Relaxed surfaces of Rh (P63/mmc)

Miller indices refer to the conventional cell with roughly a = 2.7 Å, c = 4.4 Å. A slab's termination, or an adsorbate's site, needn't be the most stable one. Unless it was free, the lattice is the bulk crystal's, which may come from another functional.

A (10-11) slab (Rh16), relaxed in r2SCAN:
16
Lattice="2.7013 0 0 1.3507 4.9444 0 0 0 29.1103" pbc="T T F"
Rh 2.703 2.13 7.242
Rh 1.352 4.383 7.534
Rh 1.352 1.017 9.225
Rh 2.702 3.313 9.582
Rh 1.351 4.876 11.279
Rh 1.351 2.221 11.632
Rh 2.702 3.767 13.349
Rh 2.701 1.108 13.696
Rh 1.351 2.656 15.414
Rh 2.701 4.942 15.762
Rh 2.701 1.544 17.478
Rh 1.35 3.833 17.831
Rh 1.35 0.451 19.528
Rh 2.7 2.747 19.885
Rh 1.349 4.325 21.577
Rh 1.349 1.634 21.868

A (10-10) slab (Rh14), relaxed in r2SCAN:
14
Lattice="2.7013 0 0 0 4.3559 0 0 0 29.1562" pbc="T T F"
Rh 1.351 3.267 7.31
Rh 0 1.089 7.93
Rh 0 3.267 9.546
Rh 1.351 1.089 10.285
Rh 1.351 3.267 11.846
Rh 0 1.089 12.612
Rh 0 3.267 14.196
Rh 1.351 1.089 14.96
Rh 1.351 3.267 16.544
Rh 0 1.089 17.31
Rh 0 3.267 18.871
Rh 1.351 1.089 19.611
Rh 1.351 3.267 21.226
Rh 0 1.089 21.846

A (0001) slab (Rh8), relaxed in r2SCAN:
8
Lattice="2.7013 0 0 -1.3507 2.3394 0 0 0 29.5857" pbc="T T F"
Rh 1.351 0.78 7.207
Rh 0 1.56 9.354
Rh 1.351 0.78 11.53
Rh 0 1.56 13.711
Rh 1.351 0.78 15.875
Rh 0 1.56 18.055
Rh 1.351 0.78 20.232
Rh 0 1.56 22.378

A (10-12) slab (Rh20), relaxed in r2SCAN:
20
Lattice="2.7013 0 0 0 6.3926 0 0 0 29.7493" pbc="T T F"
Rh 0 1.117 7.319
Rh 1.351 3.158 8.269
Rh 1.351 5.737 8.717
Rh 0 1.437 9.843
Rh 0 4.083 10.346
Rh 1.351 6.122 11.415
Rh 1.351 2.338 11.963
Rh 0 4.389 13.006
Rh 0 0.627 13.54
Rh 1.351 2.681 14.624
Rh 1.351 5.311 15.125
Rh 0 0.972 16.209
Rh 0 3.602 16.743
Rh 1.351 5.654 17.786
Rh 1.351 1.87 18.335
Rh 0 3.908 19.403
Rh 0 0.162 19.906
Rh 1.351 2.255 21.033
Rh 1.351 4.834 21.481
Rh 0 0.482 22.43

A (21-33) slab (Rh30), relaxed in r2SCAN:
30
Lattice="5.1255 0 0 -0.7118 7.1114 0 0 0 25.0386" pbc="T T F"
Rh 1.363 6.836 7.313
Rh 3.938 6.076 7.45
Rh 1.376 2.171 8.015
Rh 3.914 1.416 8.086
Rh 0.659 4.633 8.598
Rh 3.219 3.905 8.711
Rh 0.631 0.078 9.488
Rh 2.458 6.403 9.591
Rh -0.095 2.601 10.194
Rh 2.484 1.807 10.337
Rh 4.337 5.067 10.912
Rh 1.786 4.278 11.049
Rh 4.328 0.446 11.715
Rh 1.056 6.764 11.856
Rh 3.633 2.942 12.454
Rh 1.066 2.146 12.585
Rh 2.932 5.436 13.182
Rh 0.371 4.642 13.324
Rh 2.913 0.809 13.99
Rh 0.362 0.021 14.127
Rh 2.215 3.28 14.702
Rh 4.794 2.486 14.844
Rh 1.529 5.796 15.448
Rh 4.068 5.009 15.551
Rh 1.48 1.183 16.328
Rh 4.04 0.455 16.441
Rh 3.323 2.916 17.024
Rh 0.785 3.672 16.952
Rh 0.05 6.123 17.589
Rh 2.624 5.363 17.725

A (20-23) slab (Rh30), relaxed in r2SCAN:
30
Lattice="2.7013 0 0 1.3507 11.1871 0 0 0 27.8515" pbc="T T F"
Rh 2.701 1.622 7.312
Rh 1.351 3.774 8.005
Rh 1.351 6.435 8.167
Rh 2.701 8.596 8.819
Rh 1.351 0.044 8.937
Rh 2.701 2.27 9.769
Rh 2.701 4.974 9.932
Rh 1.351 7.171 10.671
Rh 1.351 9.839 10.771
Rh 1.351 0.818 11.565
Rh 1.351 3.496 11.731
Rh 2.701 5.691 12.494
Rh 2.701 8.357 12.625
Rh 1.351 10.525 13.383
Rh 2.701 2.017 13.537
Rh 1.351 4.213 14.315
Rh 1.351 6.893 14.468
Rh 2.701 9.061 15.227
Rh 1.351 0.539 15.357
Rh 2.701 2.734 16.12
Rh 2.701 5.413 16.287
Rh 1.351 7.578 17.081
Rh 1.351 10.247 17.181
Rh 1.351 1.256 17.92
Rh 1.351 3.961 18.083
Rh 2.701 6.187 18.915
Rh 2.701 8.822 19.033
Rh 1.351 10.982 19.685
Rh 2.701 2.456 19.846
Rh 1.351 4.608 20.54

A (30-32) slab (Rh30), relaxed in r2SCAN:
30
Lattice="2.7013 0 0 0 13.8801 0 0 0 24.6182" pbc="T T F"
Rh 1.351 0.656 7.306
Rh 0 12.269 7.288
Rh 1.351 7.452 7.972
Rh 0 9.701 7.955
Rh 0 2.569 8.566
Rh 1.351 4.834 8.635
Rh 1.351 11.507 9.42
Rh 0 13.833 9.419
Rh 0 6.63 10.089
Rh 1.351 8.955 10.136
Rh 1.351 1.767 10.797
Rh 0 4.07 10.811
Rh 0 10.728 11.615
Rh 1.351 13.048 11.614
Rh 1.351 5.868 12.29
Rh 0 8.17 12.328
Rh 0 0.99 13.004
Rh 1.351 3.31 13.003
Rh 1.351 9.968 13.807
Rh 0 12.271 13.821
Rh 0 5.084 14.482
Rh 1.351 7.408 14.529
Rh 1.351 0.205 15.199
Rh 0 2.531 15.198
Rh 0 9.204 15.983
Rh 1.351 11.469 16.053
Rh 0 6.586 16.647
Rh 1.351 4.338 16.663
Rh 1.351 1.769 17.33
Rh 0 13.382 17.313

A (30-32) slab (Rh60), relaxed in r2SCAN:
60
Lattice="2.7013 0 0 0 27.7602 0 0 0 25.3524" pbc="T T F"
Rh 1.351 0.635 7.287
Rh 0 26.122 7.263
Rh 0 23.543 7.945
Rh 1.351 7.414 7.997
Rh 0 9.677 8.04
Rh 1.351 21.294 7.994
Rh 0 2.554 8.562
Rh 1.351 4.81 8.641
Rh 0 16.45 8.713
Rh 1.351 18.707 8.681
Rh 1.351 11.57 9.338
Rh 0 13.822 9.405
Rh 1.351 25.369 9.384
Rh 0 27.709 9.393
Rh 0 6.615 10.104
Rh 1.351 8.963 10.142
Rh 0 20.507 10.136
Rh 1.351 22.814 10.143
Rh 1.351 1.76 10.795
Rh 0 4.059 10.821
Rh 1.351 15.624 10.83
Rh 0 17.954 10.862
Rh 0 10.741 11.578
Rh 1.351 13.054 11.598
Rh 0 24.621 11.57
Rh 1.351 26.936 11.567
Rh 1.351 5.858 12.299
Rh 0 8.159 12.318
Rh 1.351 19.727 12.338
Rh 0 22.046 12.353
Rh 0 0.983 12.999
Rh 1.351 3.301 13.015
Rh 0 14.87 13.034
Rh 1.351 17.171 13.053
Rh 1.351 9.974 13.755
Rh 0 12.288 13.775
Rh 1.351 23.853 13.786
Rh 0 26.168 13.783
Rh 0 5.075 14.491
Rh 1.351 7.405 14.522
Rh 0 18.97 14.531
Rh 1.351 21.269 14.557
Rh 1.351 0.214 15.21
Rh 0 2.522 15.216
Rh 1.351 14.066 15.21
Rh 0 16.414 15.248
Rh 0 9.207 15.947
Rh 1.351 11.459 16.014
Rh 0 23.08 15.959
Rh 1.351 25.42 15.968
Rh 0 6.578 16.639
Rh 1.351 4.321 16.671
Rh 1.351 18.219 16.711
Rh 0 20.474 16.791
Rh 0 13.351 17.312
Rh 1.351 1.734 17.359
Rh 1.351 15.615 17.356
Rh 0 27.246 17.407
Rh 1.351 22.393 18.065
Rh 0 24.667 18.089

A (20-25) slab (Rh30), relaxed in r2SCAN:
30
Lattice="2.7013 0 0 1.3507 14.5848 0 0 0 24.7039" pbc="T T F"
Rh 2.701 0.763 7.347
Rh 2.701 10.912 7.865
Rh 2.701 7.045 7.988
Rh 1.351 2.677 8.515
Rh 2.701 13.432 8.531
Rh 1.351 9.022 9.048
Rh 1.351 5.167 9.217
Rh 2.701 0.789 9.897
Rh 1.351 11.593 9.961
Rh 2.701 7.126 10.532
Rh 2.701 3.356 10.688
Rh 2.701 13.493 11.244
Rh 2.701 9.651 11.327
Rh 1.351 5.243 11.963
Rh 1.351 1.44 12.093
Rh 1.351 11.57 12.611
Rh 1.351 7.766 12.741
Rh 2.701 3.358 13.377
Rh 1.351 14.101 13.46
Rh 2.701 9.653 14.016
Rh 2.701 5.883 14.172
Rh 1.351 1.417 14.743
Rh 2.701 12.221 14.807
Rh 1.351 7.843 15.487
Rh 1.351 3.988 15.656
Rh 1.351 10.333 16.189
Rh 1.351 14.162 16.173
Rh 2.701 5.965 16.716
Rh 2.701 2.097 16.839
Rh 2.701 12.246 17.357

A (30-31) slab (Rh30), relaxed in r2SCAN:
30
Lattice="2.7013 0 0 1.3507 13.2755 0 0 0 25.4701" pbc="T T F"
Rh 1.351 0.864 7.336
Rh 1.351 11.909 7.665
Rh 1.351 5.168 8.05
Rh 2.701 2.925 8.291
Rh 1.351 9.473 8.728
Rh 2.701 7.233 9.017
Rh 2.701 0.498 9.537
Rh 2.701 11.476 9.89
Rh 2.701 4.8 10.262
Rh 1.351 2.518 10.621
Rh 2.701 9.09 11.006
Rh 1.351 6.823 11.345
Rh 1.351 0.101 11.821
Rh 1.351 11.103 12.186
Rh 1.351 4.399 12.541
Rh 2.701 2.116 12.929
Rh 1.351 8.687 13.284
Rh 2.701 6.414 13.65
Rh 1.351 12.967 14.125
Rh 2.701 10.7 14.465
Rh 2.701 3.997 14.849
Rh 1.351 1.714 15.208
Rh 2.701 8.313 15.58
Rh 1.351 6.016 15.933
Rh 2.701 12.557 16.454
Rh 1.351 10.316 16.742
Rh 1.351 3.589 17.179
Rh 2.701 1.347 17.42
Rh 1.351 7.881 17.805
Rh 2.701 5.65 18.134

A (20-21) slab (Rh28), relaxed in r2SCAN:
28
Lattice="2.7013 0 0 1.3507 9.0205 0 0 0 29.2141" pbc="T T F"
Rh 1.351 0.76 7.308
Rh 1.351 7.525 7.457
Rh 1.351 5 8.329
Rh 2.701 2.757 8.441
Rh 2.701 0.241 9.467
Rh 2.701 6.921 9.629
Rh 2.702 4.437 10.566
Rh 1.35 2.147 10.735
Rh 2.702 8.655 11.692
Rh 1.35 6.363 11.874
Rh 1.352 3.864 12.808
Rh 2.701 1.55 12.98
Rh 1.351 8.047 13.962
Rh 2.701 5.748 14.148
Rh 2.701 3.232 15.066
Rh 1.35 0.933 15.252
Rh 2.702 7.431 16.234
Rh 1.35 5.116 16.406
Rh 1.351 2.618 17.34
Rh 2.701 0.325 17.523
Rh 1.352 6.834 18.479
Rh 2.701 4.543 18.648
Rh 2.702 2.06 19.585
Rh 2.701 8.739 19.747
Rh 2.701 6.224 20.773
Rh 1.35 3.98 20.886
Rh 1.35 1.455 21.757
Rh 1.35 8.22 21.906

A (31-40) slab (Rh32), relaxed in r2SCAN:
32
Lattice="4.3559 0 0 0 9.7397 0 0 0 24.505" pbc="T T F"
Rh 1.089 8.292 7.389
Rh 3.267 6.848 7.701
Rh 1.089 1.111 7.973
Rh 3.267 9.431 8.259
Rh 1.089 3.687 8.531
Rh 3.267 2.279 8.896
Rh 1.089 6.296 9.096
Rh 3.267 4.886 9.467
Rh 1.089 8.97 9.828
Rh 3.267 7.485 10.196
Rh 1.089 1.884 10.464
Rh 3.267 0.405 10.874
Rh 1.089 4.511 11.053
Rh 3.267 3.02 11.495
Rh 1.089 7.115 11.743
Rh 3.267 5.621 12.134
Rh 1.089 9.738 12.371
Rh 3.267 8.244 12.762
Rh 1.089 2.599 13.01
Rh 3.267 1.109 13.452
Rh 1.089 5.214 13.631
Rh 3.267 3.735 14.041
Rh 1.089 7.874 14.309
Rh 3.267 6.388 14.677
Rh 1.089 0.733 15.038
Rh 3.267 9.063 15.409
Rh 1.089 3.341 15.609
Rh 3.267 1.932 15.974
Rh 1.089 5.928 16.246
Rh 3.267 4.508 16.532
Rh 1.089 8.511 16.804
Rh 3.267 7.067 17.117
